Relaxed structures from a DFT study of these cases:
- an O vacancy with added H near the interface of amorphous SiO2 on amorphous InGaZnO4 (model 2)
- an O vacancy near the interface of amorphous SiO2 on amorphous InGaZnO4 (model 2)

They can include metastable forms and reference structures, such as a clean host or a free molecule. Learned potentials proposed many of the starting structures, and made any amorphous part.

A periodic cell (Ga20HIn20O149Si35Zn20, charge +2, net moment 1 μB), relaxed in r2SCAN:
245
Lattice="11 0 0 0 11 0 0 0 26.7144" pbc="T T T"
O 1.22 7.02 0.013
H 8.829 9.557 0.025
O 6.875 1.293 0.152
O 3.48 9.075 0.159
Zn 8.947 1.01 0.266
Zn 10.621 3.334 0.556
O 7.174 3.802 0.58
O 6.768 6.812 0.701
O 9.364 10.07 0.675
Zn 5.661 0.03 0.812
O 6.614 9.363 0.927
Ga 2.438 10.628 1.236
Zn 2.81 7.643 1.328
Zn 0.221 6.085 1.618
O 9.367 2.305 1.673
O 4.058 6.257 1.69
Zn 2.197 2.677 1.791
O 9.293 5.766 1.814
O 1.305 9.225 1.769
O 4.137 0.067 1.858
O 0.817 4.157 1.907
O 1.479 0.958 2.182
In 8.13 9.464 2.523
In 7.799 3.326 2.65
In 5.821 6.711 2.582
Zn 10.549 1.149 2.812
O 1.568 6.865 2.821
O 3.437 3.416 2.964
In 3.017 5.387 3.333
O 9.037 0.04 3.446
O 6.486 2.003 3.472
O 6.853 5.121 3.535
O 7.611 7.653 3.477
Ga 4.57 10.275 3.531
Ga 8.714 6.001 3.636
Ga 1.54 8.595 3.646
O 3.479 8.795 3.648
O 6.435 10.23 3.77
Zn 4.689 2.446 4.018
In 0.158 4.093 3.958
O 9.09 4.015 4.204
Zn 1.881 0.971 4.432
O 0.293 2.069 4.367
O 10.376 6.307 4.381
O 4.582 6.386 4.426
O 3.857 0.649 4.528
Ga 7.248 0.789 4.636
O 0.877 10.098 4.598
O 1.768 4.833 5.168
Zn 6.933 8.613 5.239
Zn 9.951 10.843 5.242
Ga 5.857 5.183 5.281
Ga 3.728 7.813 5.46
O 1.79 7.858 5.492
O 4.625 3.738 5.559
O 8.687 1.323 5.711
O 5.072 9.09 5.901
O 8.57 9.419 5.918
Ga 2.863 3.702 6.212
O 6.658 6.766 6.168
O 6.225 0.998 6.31
O 2.456 1.869 6.343
O 7.127 4.25 6.344
In 0.305 6.408 6.266
In 9.14 3.296 6.361
Ga 1.134 9.546 6.475
In 4.314 0.154 6.574
O 0.042 0.035 6.916
O 3.929 6.773 7.021
O 9.58 5.338 7.063
Zn 6.216 2.805 7.31
Ga 7.795 5.823 7.324
O 2.751 9.886 7.255
Ga 0.92 1.554 7.424
O 10.97 3.115 7.419
Zn 7.946 0.568 7.46
Zn 5.545 7.753 7.526
O 10.94 8.361 7.458
Ga 9.1 8.86 7.578
O 2.876 4.182 7.965
O 8.105 2.419 8.135
O 1.095 6.124 8.268
O 8.254 7.43 8.346
Ga 3.007 6.034 8.411
O 4.434 0.671 8.623
O 8.424 10.182 8.703
Zn 0.152 4.472 8.825
Zn 3.365 2.535 8.902
O 5.433 3.11 9.021
O 5.454 8.835 9.016
O 1.69 1.465 9.094
O 7.231 5.27 9.051
In 3.554 9.766 9.211
Ga 0.692 7.872 9.283
O 2.602 7.797 9.574
O 4.263 5.867 9.796
Ga 8.745 6.21 9.827
Ga 8.629 2.769 9.852
Ga 5.694 4.696 9.932
O 0.526 9.636 10.036
Zn 9.826 10.592 10.04
O 9.974 1.535 10.13
O 9.521 4.434 10.185
O 10.336 7.137 10.257
In 6.971 8.928 10.392
In 5.301 1.394 10.471
Ga 0.704 1.99 10.531
O 1.045 3.836 10.788
O 3.706 2.677 10.864
O 7.378 2.183 11.109
O 3.496 10.627 11.093
Ga 3.732 7.116 11.163
O 7.888 7.122 11.193
O 6.097 10.664 11.323
O 8.713 9.749 11.498
Ga 2.733 3.936 11.668
O 5.932 4.765 11.757
In 1.574 10.139 11.767
O 5.345 7.923 11.86
Zn 10.585 4.685 11.955
O 0.908 1.125 12.115
O 3.013 5.701 12.223
In 9.666 7.969 12.269
O 2.734 8.284 12.307
In 7.633 0.413 12.465
Zn 6.938 3.412 12.693
In 6.708 6.424 12.803
In 4.388 9.677 12.802
O 10.799 6.324 12.857
Zn 1.48 7.068 13.194
O 0.314 9.088 13.302
O 2.552 3.451 13.429
O 6.188 1.854 13.481
O 8.091 4.762 13.542
O 10.34 3.478 13.609
O 9.017 0.726 13.848
O 8.175 7.608 13.838
O 2.451 10.508 13.818
In 0.94 2.111 13.92
O 5.643 10.492 14.192
In 3.467 5.087 14.273
O 5.272 6.248 14.405
Si 1.145 9.868 14.502
Si 9.18 4.113 14.587
Si 5.625 1.009 14.761
O 0.183 0.087 15.015
O 2.177 6.514 15.083
O 4.16 1.541 15.216
Si 9.54 10.993 15.157
O 8.302 3.036 15.425
Si 8.173 8.123 15.374
O 8.988 9.504 15.353
O 4.025 8.256 15.628
Si 5.299 7.256 15.714
O 1.649 2.482 15.753
O 9.861 5.023 15.761
O 6.604 8.165 15.802
O 1.432 8.919 15.767
O 6.605 1.168 16.052
Si 3.179 2.413 16.141
O 3.894 3.984 16.147
Si 2.522 7.774 16.066
O 9.2 0.802 16.502
Si 7.994 1.87 16.496
O 8.861 7.238 16.517
O 5.092 6.23 16.953
Si 9.401 5.84 17.087
Si 4.655 4.751 17.422
O 2.543 7.51 17.644
O 3.196 1.936 17.674
O 5.921 3.9 17.862
O 8.246 5.074 17.927
O 7.985 2.429 18.006
O 10.572 6.17 18.155
O 0.767 0.752 18.392
Si 7.403 3.834 18.515
O 3.619 4.828 18.634
Si 2.032 1.75 18.773
O 1.39 3.16 19.237
Si 2.569 7.904 19.212
O 9.875 9.746 19.237
Si 10.856 0.032 19.537
O 2.98 9.441 19.48
Si 10.852 6.529 19.714
O 1.125 7.512 19.805
O 2.888 1.07 19.977
O 3.643 7.026 20.024
O 7.357 3.83 20.127
Si 3.775 5.432 20.135
O 9.903 1.11 20.316
O 9.675 7.399 20.438
O 0.105 5.12 20.502
Si 2.542 10.597 20.533
Si 1.245 3.968 20.629
Si 9.279 8.963 20.571
O 0.943 10.513 20.64
O 5.228 5.193 20.723
O 7.682 9.022 20.935
O 2.634 4.715 21.02
Si 6.476 4.42 21.345
Si 9.369 0.565 21.75
O 0.975 2.842 21.768
O 9.791 9.952 21.819
O 7.747 0.518 21.874
O 3.164 10.471 21.999
O 7.338 5.482 22.182
Si 7.223 9.99 22.179
O 5.884 3.242 22.285
O 5.635 9.854 22.311
O 10.014 1.478 22.915
Si 4.389 10.588 23.012
Si 0.443 2.209 23.133
O 4.858 1.081 23.405
O 9.572 4.918 23.401
O 8.833 7.354 23.381
Si 8.231 5.844 23.457
Si 5.293 2.611 23.62
O 7.826 9.692 23.681
O 1.356 1.154 23.998
O 3.934 3.345 24.201
O 0.447 3.401 24.227
Si 8.86 8.642 24.338
O 0.881 5.952 24.352
O 3.902 9.88 24.384
Si 10.736 4.807 24.481
O 6.429 2.778 24.788
O 7.451 5.635 24.835
O 10.318 9.13 24.793
O 3.071 7.367 24.89
Si 3.961 8.637 25.392
Si 2.006 6.293 25.455
O 5.522 8.192 25.455
Si 1.169 1.25 25.611
Si 3.425 3.467 25.725
O 8.162 8.267 25.819
O 10.18 4.793 26.029
O 2.747 4.921 25.966
O 10.701 1.658 26.175
O 2.281 2.361 26.235
O 1.57 10.81 26.261
Si 6.29 2.769 26.399
Si 6.696 8.156 26.53
In 0.277 9.097 26.579
O 4.692 3.059 26.696
In 8.259 5.513 26.683

A periodic cell (Ga20HIn20O149Si35Zn20, charge +2, net moment 1 μB), relaxed in r2SCAN:
245
Lattice="11 0 0 0 11 0 0 0 26.7144" pbc="T T T"
O 4.713 3.167 0.012
O 6.892 1.348 0.213
O 3.582 9.103 0.166
Zn 8.985 1.002 0.263
Zn 10.586 3.444 0.544
O 7.231 3.861 0.535
O 6.656 6.796 0.579
Zn 5.681 0.01 0.729
O 6.717 9.409 0.829
O 9.675 10.306 1.038
Zn 2.721 7.603 1.243
Ga 2.521 10.598 1.179
O 9.223 6.082 1.55
O 9.402 2.365 1.701
Zn 2.131 2.695 1.71
O 3.998 6.266 1.709
O 4.192 0.106 1.833
O 1.442 9.208 1.815
O 0.696 4.198 2.036
H 8.656 6.771 1.956
O 1.533 0.927 2.161
Zn 10.961 6.148 2.363
In 8.185 9.57 2.411
Zn 10.529 0.857 2.549
In 5.807 6.703 2.501
In 7.825 3.359 2.646
O 1.602 6.885 2.925
O 3.322 3.364 2.986
O 7.651 7.673 3.183
In 2.983 5.352 3.328
O 8.894 0.142 3.529
O 6.503 2.05 3.507
O 6.796 5.07 3.465
Ga 4.612 10.298 3.477
Ga 1.671 8.609 3.679
O 3.583 8.802 3.753
O 6.436 10.216 3.75
Zn 4.672 2.42 3.953
In 0.114 3.687 4.017
Zn 1.914 0.844 4.296
O 0.182 1.696 4.339
O 9.085 4.136 4.304
Ga 8.435 6.074 4.252
O 10.209 6.602 4.289
O 4.58 6.348 4.431
O 3.867 0.629 4.516
Ga 7.317 0.801 4.614
O 0.911 10.029 4.617
O 1.625 4.742 5.14
Zn 6.984 8.696 5.121
Zn 10.017 0.082 5.219
Ga 5.808 5.107 5.205
O 4.55 3.706 5.511
Ga 3.839 7.792 5.509
O 7.166 6.662 5.562
O 1.892 7.808 5.574
O 8.673 1.475 5.774
O 8.53 9.617 5.86
O 5.192 9.059 6.002
In 0.275 6.41 6.147
Ga 2.815 3.676 6.183
O 6.226 0.995 6.304
O 2.438 1.855 6.324
O 6.987 4.313 6.439
In 9.078 3.388 6.525
Ga 1.105 9.508 6.468
In 4.319 0.149 6.56
O 0.029 0.006 6.941
O 9.509 5.452 6.997
O 4.261 6.748 7.057
O 2.736 9.892 7.243
Zn 6.187 2.757 7.324
Ga 7.733 5.938 7.271
Zn 7.957 0.588 7.441
Ga 0.914 1.519 7.391
O 0.005 3.13 7.382
O 10.819 8.34 7.389
Ga 8.983 8.914 7.484
Zn 5.72 8.002 7.631
O 2.81 4.216 7.96
O 7.686 7.682 8.005
O 1.172 6.183 8.131
O 8.07 2.439 8.213
Ga 3.106 6.175 8.364
O 4.418 0.686 8.62
Zn 0.809 4.329 8.681
O 8.397 10.198 8.7
Zn 3.397 2.527 8.876
O 5.414 3.125 9.027
O 7.251 5.333 9.013
O 1.68 1.496 9.07
Ga 0.615 7.807 9.191
O 5.273 8.834 9.236
In 3.43 9.82 9.227
O 2.559 7.779 9.534
O 4.259 5.858 9.811
Ga 5.71 4.709 9.912
Ga 8.586 2.655 9.953
Ga 8.707 5.953 9.996
O 10.117 7.128 9.999
Zn 9.779 10.527 10.037
O 9.97 1.462 10.117
O 0.464 9.533 10.062
In 5.248 1.356 10.509
Ga 0.679 1.97 10.518
In 6.894 8.878 10.468
O 9.269 4.278 10.565
O 1.03 3.843 10.698
O 3.669 2.675 10.852
O 3.416 10.684 11.105
O 7.301 2.045 11.152
Ga 3.748 7.125 11.157
O 7.85 7.065 11.211
O 5.999 10.611 11.408
O 8.644 9.713 11.516
Ga 2.712 3.954 11.639
O 5.976 4.732 11.728
In 1.517 10.121 11.773
O 5.34 7.884 11.948
Zn 10.544 4.587 12.031
O 0.869 1.121 12.111
O 3.015 5.704 12.221
In 9.628 7.954 12.226
O 2.727 8.3 12.266
In 7.527 0.334 12.565
O 10.843 6.344 12.646
Zn 6.952 3.369 12.682
In 4.355 9.69 12.8
In 6.697 6.369 12.85
Zn 1.486 7.071 13.164
O 0.293 9.055 13.311
O 2.475 3.458 13.392
O 6.151 1.874 13.543
O 8.061 4.708 13.61
O 10.333 3.449 13.674
O 8.208 7.533 13.846
O 2.413 10.504 13.822
O 8.971 0.68 13.874
In 0.933 2.066 13.935
O 5.62 10.499 14.207
In 3.418 5.057 14.277
O 5.241 6.184 14.421
Si 1.117 9.849 14.51
Si 9.156 4.066 14.647
Si 5.587 1.01 14.804
O 0.152 0.068 15.02
O 2.131 6.508 15.059
O 4.114 1.526 15.247
Si 9.51 10.946 15.177
O 8.992 9.442 15.347
Si 8.164 8.07 15.375
O 8.314 2.973 15.485
O 4.001 8.221 15.606
Si 5.277 7.223 15.705
O 6.579 8.139 15.742
O 1.625 2.494 15.758
O 9.841 5.008 15.792
O 1.412 8.908 15.775
O 6.565 1.137 16.096
Si 2.497 7.754 16.057
Si 3.146 2.412 16.171
O 3.861 3.982 16.155
O 9.157 0.717 16.537
Si 7.97 1.805 16.54
O 8.795 7.197 16.556
O 5.091 6.223 16.965
Si 9.374 5.812 17.127
Si 4.652 4.739 17.423
O 2.526 7.487 17.632
O 3.161 1.937 17.698
O 5.918 3.863 17.814
O 7.965 2.363 18.045
O 8.242 5.014 17.959
O 10.54 6.173 18.185
O 0.728 0.775 18.427
Si 7.378 3.776 18.52
O 3.634 4.818 18.646
Si 2.001 1.762 18.805
Si 2.553 7.914 19.196
O 1.381 3.186 19.253
O 9.838 9.769 19.289
O 2.964 9.455 19.445
Si 10.834 0.044 19.581
Si 10.84 6.548 19.739
O 1.11 7.537 19.793
O 2.864 1.077 19.998
O 3.628 7.042 20.007
O 7.291 3.754 20.121
Si 3.781 5.452 20.137
O 9.906 1.125 20.383
O 0.116 5.146 20.528
O 9.673 7.418 20.474
Si 2.536 10.589 20.531
Si 1.253 3.991 20.65
Si 9.274 8.981 20.635
O 0.938 10.496 20.649
O 5.243 5.247 20.712
O 2.648 4.734 21.029
O 7.683 9.044 21.018
Si 6.497 4.475 21.323
Si 9.393 0.578 21.827
O 0.995 2.854 21.778
O 9.809 9.964 21.878
O 7.775 0.535 21.98
O 7.47 5.571 21.977
O 3.176 10.44 21.983
Si 7.237 10.008 22.272
O 5.917 3.383 22.358
O 5.647 9.904 22.38
O 10.062 1.497 22.974
Si 4.376 10.652 23.015
Si 0.485 2.247 23.165
O 4.799 1.18 23.311
O 9.634 4.955 23.317
Si 8.297 5.891 23.309
O 8.926 7.393 23.353
Si 5.28 2.678 23.633
O 7.826 9.675 23.768
O 1.413 1.212 24.036
O 3.937 3.419 24.237
O 0.502 3.463 24.227
O 0.892 6.021 24.335
Si 10.762 4.862 24.443
Si 8.906 8.637 24.382
O 3.891 9.994 24.413
O 7.39 5.595 24.592
O 6.41 2.741 24.811
O 10.323 9.203 24.847
O 3.144 7.417 24.851
Si 2.008 6.412 25.435
O 5.586 8.319 25.367
Si 4.004 8.703 25.367
Si 1.199 1.293 25.646
Si 3.434 3.571 25.759
O 8.226 8.073 25.804
O 10.122 4.814 25.955
O 2.729 5.014 25.977
O 10.737 1.733 26.197
O 2.303 2.433 26.284
O 1.579 10.841 26.277
Si 6.302 2.808 26.421
In 8.186 5.573 26.433
Si 6.74 8.181 26.462
O 1.246 7.198 26.654
In 0.168 9.173 26.69

A periodic cell (Ga20HIn20O149Si35Zn20, charge +3), relaxed in r2SCAN:
245
Lattice="11 0 0 0 11 0 0 0 26.7144" pbc="T T T"
O 4.718 3.164 0.028
O 6.9 1.345 0.231
O 3.591 9.105 0.178
Zn 8.99 0.996 0.261
Zn 10.588 3.437 0.539
O 7.239 3.858 0.545
O 6.67 6.793 0.586
Zn 5.675 0.003 0.708
O 6.716 9.405 0.834
O 9.679 10.296 1.052
Zn 2.736 7.601 1.237
Ga 2.528 10.595 1.183
O 9.226 6.065 1.567
O 9.411 2.36 1.708
Zn 2.148 2.686 1.692
O 4.016 6.266 1.711
O 4.2 0.112 1.834
O 1.441 9.207 1.817
O 0.699 4.195 2.036
H 8.664 6.764 1.96
O 1.544 0.924 2.171
Zn 10.984 6.146 2.328
In 8.168 9.587 2.412
Zn 10.541 0.846 2.545
In 5.827 6.693 2.497
In 7.832 3.35 2.639
O 1.615 6.879 2.916
O 3.312 3.362 2.989
O 7.662 7.682 3.176
In 2.998 5.353 3.325
O 8.893 0.148 3.526
O 6.507 2.061 3.519
O 6.821 5.068 3.458
Ga 4.618 10.305 3.476
Ga 1.684 8.607 3.673
O 3.595 8.805 3.745
O 6.441 10.22 3.752
Zn 4.671 2.421 3.954
In 0.122 3.68 4.004
Zn 1.921 0.851 4.308
O 0.181 1.697 4.333
O 9.101 4.123 4.294
Ga 8.456 6.061 4.251
O 10.228 6.583 4.271
O 4.599 6.357 4.416
O 3.88 0.63 4.522
Ga 7.32 0.805 4.621
O 0.923 10.028 4.608
O 1.618 4.741 5.12
Zn 6.997 8.691 5.127
Zn 10.017 0.076 5.216
Ga 5.817 5.113 5.2
O 4.538 3.733 5.483
O 7.175 6.653 5.542
Ga 3.849 7.797 5.503
O 1.903 7.802 5.556
O 8.68 1.476 5.774
O 8.556 9.603 5.833
O 5.205 9.059 5.994
In 0.28 6.42 6.14
Ga 2.811 3.683 6.175
O 6.236 0.999 6.306
O 2.429 1.866 6.294
O 6.989 4.31 6.431
In 9.077 3.391 6.523
Ga 1.114 9.516 6.461
In 4.338 0.141 6.566
O 0.041 0.014 6.924
O 9.506 5.459 6.943
O 4.266 6.75 7.045
O 2.75 9.885 7.229
Zn 6.201 2.757 7.338
O 0.015 3.151 7.344
Ga 7.737 5.943 7.264
Ga 0.913 1.534 7.376
O 10.83 8.342 7.362
Zn 7.978 0.603 7.452
Ga 8.994 8.916 7.473
Zn 5.722 8.004 7.635
O 2.815 4.224 7.946
O 7.684 7.689 7.965
O 1.168 6.178 8.111
O 8.078 2.452 8.213
Ga 3.105 6.187 8.357
O 4.412 0.689 8.615
Zn 0.817 4.324 8.683
O 8.421 10.205 8.676
Zn 3.401 2.538 8.876
O 5.409 3.132 9.022
O 7.252 5.343 9.001
O 1.676 1.523 9.051
Ga 0.61 7.809 9.185
O 5.276 8.844 9.231
In 3.425 9.818 9.228
O 2.549 7.78 9.509
O 4.262 5.871 9.8
Ga 5.71 4.715 9.907
O 10.088 7.148 9.947
Ga 8.582 2.65 9.963
Ga 8.702 5.952 10.005
O 0.463 9.539 10.048
Zn 9.768 10.523 10.049
O 9.973 1.461 10.097
In 5.234 1.352 10.522
Ga 0.679 1.969 10.514
In 6.863 8.863 10.51
O 9.271 4.277 10.556
O 1.029 3.844 10.684
O 3.664 2.68 10.846
O 7.291 2.036 11.148
O 3.407 10.686 11.099
Ga 3.75 7.113 11.168
O 7.845 7.058 11.219
O 5.981 10.61 11.415
O 8.626 9.71 11.513
Ga 2.703 3.951 11.644
O 5.981 4.732 11.716
In 1.508 10.12 11.77
Zn 10.535 4.583 12.035
O 5.337 7.883 11.954
O 0.866 1.123 12.105
O 3.018 5.698 12.222
In 9.614 7.962 12.24
O 2.721 8.297 12.248
In 7.5 0.327 12.588
O 10.85 6.356 12.591
Zn 6.945 3.366 12.684
In 4.335 9.688 12.817
In 6.696 6.356 12.866
Zn 1.481 7.071 13.167
O 0.289 9.05 13.304
O 2.458 3.456 13.39
O 6.129 1.88 13.539
O 8.059 4.706 13.598
O 10.329 3.456 13.672
O 2.408 10.493 13.814
O 8.974 0.686 13.858
In 0.92 2.064 13.938
O 8.207 7.526 13.85
O 5.623 10.506 14.2
In 3.403 5.047 14.292
O 5.229 6.175 14.417
Si 1.109 9.846 14.509
Si 9.15 4.07 14.648
Si 5.575 1.016 14.808
O 0.146 0.069 15.007
O 2.118 6.51 15.052
Si 9.502 10.951 15.168
O 4.1 1.519 15.251
O 8.977 9.449 15.328
Si 8.157 8.073 15.378
O 8.306 2.975 15.477
O 3.991 8.218 15.591
Si 5.266 7.218 15.702
O 6.569 8.133 15.732
O 1.615 2.493 15.758
O 9.828 5.02 15.787
O 1.403 8.907 15.772
O 6.559 1.144 16.093
Si 2.489 7.754 16.057
Si 3.133 2.406 16.18
O 3.849 3.977 16.161
O 9.152 0.722 16.527
Si 7.965 1.811 16.54
O 8.795 7.21 16.561
O 5.076 6.219 16.96
Si 9.365 5.82 17.13
Si 4.644 4.735 17.429
O 2.525 7.491 17.63
O 3.149 1.932 17.705
O 5.912 3.86 17.812
O 7.965 2.369 18.043
O 8.228 5.021 17.953
O 10.531 6.172 18.189
O 0.72 0.774 18.44
Si 7.372 3.781 18.519
O 3.631 4.815 18.655
Si 1.994 1.76 18.819
Si 2.549 7.915 19.197
O 1.377 3.186 19.264
O 9.831 9.771 19.302
O 2.957 9.456 19.45
Si 10.829 0.043 19.596
Si 10.835 6.548 19.742
O 1.105 7.535 19.79
O 2.859 1.076 20.012
O 3.625 7.043 20.008
O 7.287 3.761 20.12
Si 3.776 5.454 20.145
O 9.903 1.123 20.402
O 0.109 5.147 20.535
O 9.669 7.417 20.482
Si 2.531 10.586 20.539
Si 9.27 8.978 20.645
Si 1.248 3.995 20.657
O 5.237 5.248 20.725
O 0.934 10.493 20.664
O 2.642 4.738 21.038
O 7.68 9.04 21.033
Si 6.496 4.479 21.326
Si 9.392 0.573 21.843
O 0.99 2.863 21.793
O 9.804 9.957 21.895
O 7.774 0.532 22.005
O 7.472 5.573 21.982
O 3.173 10.435 21.993
Si 7.235 10.005 22.285
O 5.928 3.386 22.37
O 5.646 9.902 22.4
O 10.065 1.487 22.994
Si 4.373 10.653 23.021
Si 0.485 2.244 23.172
O 4.793 1.183 23.32
O 9.631 4.943 23.332
Si 8.3 5.888 23.312
O 8.943 7.385 23.369
Si 5.284 2.678 23.636
O 7.822 9.664 23.786
O 1.421 1.212 24.044
O 3.945 3.424 24.25
O 0.5 3.451 24.251
O 0.894 6.015 24.346
Si 10.765 4.855 24.45
Si 8.912 8.635 24.387
O 3.893 10.001 24.429
O 7.388 5.599 24.598
O 6.413 2.733 24.823
O 3.142 7.418 24.871
O 10.325 9.212 24.859
Si 2.008 6.407 25.444
O 5.589 8.316 25.378
Si 4.008 8.705 25.371
Si 1.204 1.292 25.649
Si 3.442 3.572 25.768
O 8.241 8.069 25.819
O 10.13 4.816 25.969
O 2.73 5.013 25.998
O 10.742 1.72 26.217
O 2.306 2.433 26.299
O 1.586 10.841 26.286
Si 6.306 2.805 26.428
In 8.194 5.569 26.429
Si 6.749 8.176 26.462
O 1.243 7.193 26.669
In 0.182 9.177 26.685

A periodic cell (Ga20HIn20O149Si35Zn20, net moment 1 μB), relaxed in r2SCAN:
245
Lattice="11 0 0 0 11 0 0 0 26.7144" pbc="T T T"
In 0.142 9.168 0.019
O 6.962 1.349 0.141
Zn 9.021 1.096 0.236
O 3.557 9.062 0.169
O 7.206 3.84 0.546
Zn 10.713 3.496 0.625
O 6.705 6.832 0.726
O 6.849 9.422 0.923
O 9.74 10.451 0.993
Zn 5.919 0.098 1.057
Ga 2.588 10.551 1.141
Zn 2.664 7.582 1.252
O 9.487 2.379 1.731
O 3.939 6.241 1.671
H 9.855 8.019 1.727
O 4.247 0.046 1.844
Zn 2.325 2.572 1.755
O 1.445 9.206 1.792
O 0.986 4.072 2.013
O 9.076 5.468 1.984
O 1.615 0.858 2.148
Zn 10.652 6.613 2.385
In 8.446 9.283 2.387
Zn 10.561 0.763 2.471
In 7.882 3.395 2.619
In 5.696 6.665 2.588
O 3.536 3.353 2.948
O 1.458 6.868 2.891
In 2.822 5.266 3.192
O 6.571 1.981 3.369
O 7.463 7.645 3.44
Ga 4.578 10.241 3.519
O 8.945 10.91 3.534
O 6.743 5.067 3.604
Ga 1.615 8.603 3.648
O 3.522 8.743 3.673
O 6.402 10.187 3.727
Ga 8.473 5.976 3.813
In 0.097 3.657 3.858
Zn 4.788 2.401 4.017
O 0.161 1.667 4.239
Zn 1.915 0.85 4.301
O 9.123 4.085 4.332
O 4.43 6.261 4.404
O 10.054 6.73 4.4
O 3.861 0.623 4.504
Ga 7.33 0.694 4.494
O 0.904 10.037 4.608
O 1.575 4.688 5.08
Zn 6.884 8.667 5.143
Zn 10.078 0.128 5.17
Ga 5.723 5.145 5.319
Ga 3.704 7.718 5.449
O 1.781 7.793 5.517
O 4.57 3.644 5.599
O 8.637 1.387 5.666
O 5.018 9.031 5.92
Ga 2.772 3.639 6.145
In 0.228 6.357 6.138
O 6.632 6.75 6.105
O 8.336 9.582 6.053
O 6.189 0.959 6.225
O 2.348 1.82 6.265
In 9.04 3.291 6.42
O 7.039 4.242 6.386
In 4.299 0.09 6.53
Ga 1.081 9.499 6.463
O 10.984 10.993 6.932
O 3.965 6.685 7.021
O 9.53 5.335 7.089
Zn 7.878 0.436 7.321
Zn 6.147 2.711 7.261
Ga 7.722 5.821 7.312
O 2.69 9.881 7.252
Ga 0.885 1.509 7.417
O 10.899 3.057 7.417
O 10.864 8.33 7.426
Zn 5.548 7.762 7.485
Ga 9.042 8.857 7.559
O 2.796 4.129 7.906
O 8.037 2.311 8.131
O 1.06 6.111 8.193
O 8.189 7.426 8.344
Ga 2.965 5.973 8.368
O 4.412 0.637 8.584
Zn 0.066 4.491 8.73
O 8.372 10.147 8.763
Zn 3.342 2.515 8.866
O 5.399 3.074 8.998
O 5.411 8.774 9.03
O 1.667 1.441 9.083
O 7.184 5.261 9.054
Ga 0.656 7.829 9.224
In 3.521 9.729 9.176
O 2.572 7.754 9.546
Ga 8.596 2.72 9.816
O 4.169 5.769 9.805
Ga 8.709 6.186 9.805
Ga 5.651 4.656 9.913
O 0.511 9.592 10.013
Zn 9.835 10.579 10.005
O 9.954 1.516 10.152
O 9.485 4.4 10.155
O 10.317 7.09 10.231
In 7.027 8.954 10.287
In 5.269 1.348 10.432
Ga 0.686 1.992 10.513
O 3.678 2.647 10.844
O 1.028 3.825 10.802
O 7.353 2.164 11.102
Ga 3.693 7.092 11.124
O 3.487 10.612 11.061
O 7.873 7.128 11.173
O 6.095 10.626 11.315
O 8.735 9.747 11.506
Ga 2.726 3.926 11.644
O 5.901 4.744 11.746
In 1.562 10.12 11.736
Zn 10.562 4.678 11.913
O 5.298 7.87 11.856
O 0.896 1.106 12.095
O 2.973 5.693 12.226
In 9.653 7.952 12.239
O 2.703 8.276 12.276
In 7.65 0.409 12.42
Zn 6.911 3.392 12.673
In 4.403 9.655 12.744
O 10.77 6.304 12.85
In 6.681 6.42 12.763
Zn 1.46 7.048 13.154
O 0.299 9.068 13.297
O 2.576 3.423 13.417
O 6.187 1.827 13.483
O 8.069 4.739 13.539
O 10.334 3.467 13.605
O 8.158 7.584 13.828
O 2.436 10.502 13.797
O 8.989 0.723 13.855
In 0.945 2.102 13.886
In 3.462 5.077 14.248
O 5.593 10.463 14.204
O 5.275 6.219 14.409
Si 1.137 9.857 14.48
Si 9.168 4.097 14.574
Si 5.613 0.982 14.752
O 0.169 0.067 15.007
O 2.164 6.499 15.069
Si 9.529 10.979 15.147
O 4.159 1.538 15.228
O 8.969 9.491 15.345
O 8.297 3.024 15.429
Si 8.164 8.105 15.357
O 4.023 8.232 15.627
O 1.633 2.465 15.734
Si 5.296 7.232 15.708
O 9.849 5.008 15.758
O 6.599 8.143 15.808
O 1.435 8.914 15.753
O 6.597 1.141 16.048
Si 2.514 7.759 16.043
Si 3.16 2.405 16.133
O 3.864 3.981 16.153
O 9.192 0.782 16.501
Si 7.985 1.849 16.486
O 8.862 7.231 16.507
O 5.093 6.215 16.958
Si 9.386 5.828 17.079
Si 4.644 4.737 17.417
O 2.527 7.49 17.625
O 3.166 1.929 17.668
O 5.907 3.871 17.844
O 8.219 5.064 17.904
O 7.975 2.412 17.999
O 10.538 6.157 18.172
O 0.742 0.764 18.431
Si 7.388 3.819 18.501
O 3.632 4.82 18.649
Si 2.023 1.75 18.788
Si 2.561 7.902 19.186
O 1.404 3.168 19.258
O 9.866 9.753 19.3
O 2.969 9.443 19.441
Si 10.853 0.036 19.59
Si 10.847 6.529 19.724
O 1.119 7.516 19.784
O 2.895 1.062 19.976
O 3.638 7.036 20.006
O 7.345 3.834 20.111
Si 3.792 5.445 20.142
O 9.915 1.11 20.388
O 0.125 5.126 20.511
O 9.69 7.401 20.473
Si 2.561 10.582 20.528
Si 9.301 8.966 20.649
Si 1.264 3.976 20.653
O 5.253 5.239 20.726
O 0.963 10.501 20.658
O 2.655 4.728 21.03
O 7.713 9.022 21.034
Si 6.497 4.446 21.346
Si 9.41 0.566 21.839
O 0.996 2.848 21.783
O 9.838 9.954 21.884
O 7.792 0.507 21.988
O 3.213 10.423 21.97
O 7.394 5.491 22.161
O 5.889 3.274 22.275
Si 7.265 9.979 22.297
O 5.674 9.865 22.379
O 10.061 1.507 22.974
Si 4.4 10.602 23.027
Si 0.486 2.257 23.185
O 4.818 1.125 23.339
O 9.623 4.938 23.391
O 8.864 7.358 23.406
Si 8.269 5.842 23.466
Si 5.289 2.636 23.612
O 7.852 9.661 23.791
O 1.411 1.208 24.027
O 3.953 3.397 24.192
O 0.512 3.479 24.232
O 0.924 6.017 24.306
Si 8.905 8.605 24.436
O 3.912 9.916 24.398
Si 10.78 4.878 24.495
O 6.439 2.749 24.762
O 7.47 5.571 24.817
O 3.221 7.362 24.848
O 10.341 9.147 24.858
Si 2.041 6.397 25.417
Si 4.04 8.663 25.4
O 5.63 8.321 25.469
Si 1.221 1.282 25.651
Si 3.451 3.54 25.724
O 2.739 4.979 25.935
O 8.251 8.074 25.872
O 10.194 4.874 26.028
O 10.782 1.792 26.187
O 2.362 2.385 26.246
O 1.587 10.823 26.261
Si 6.329 2.8 26.38
O 1.263 7.199 26.602
Si 6.782 8.194 26.57
O 4.739 3.141 26.672
In 8.265 5.577 26.698
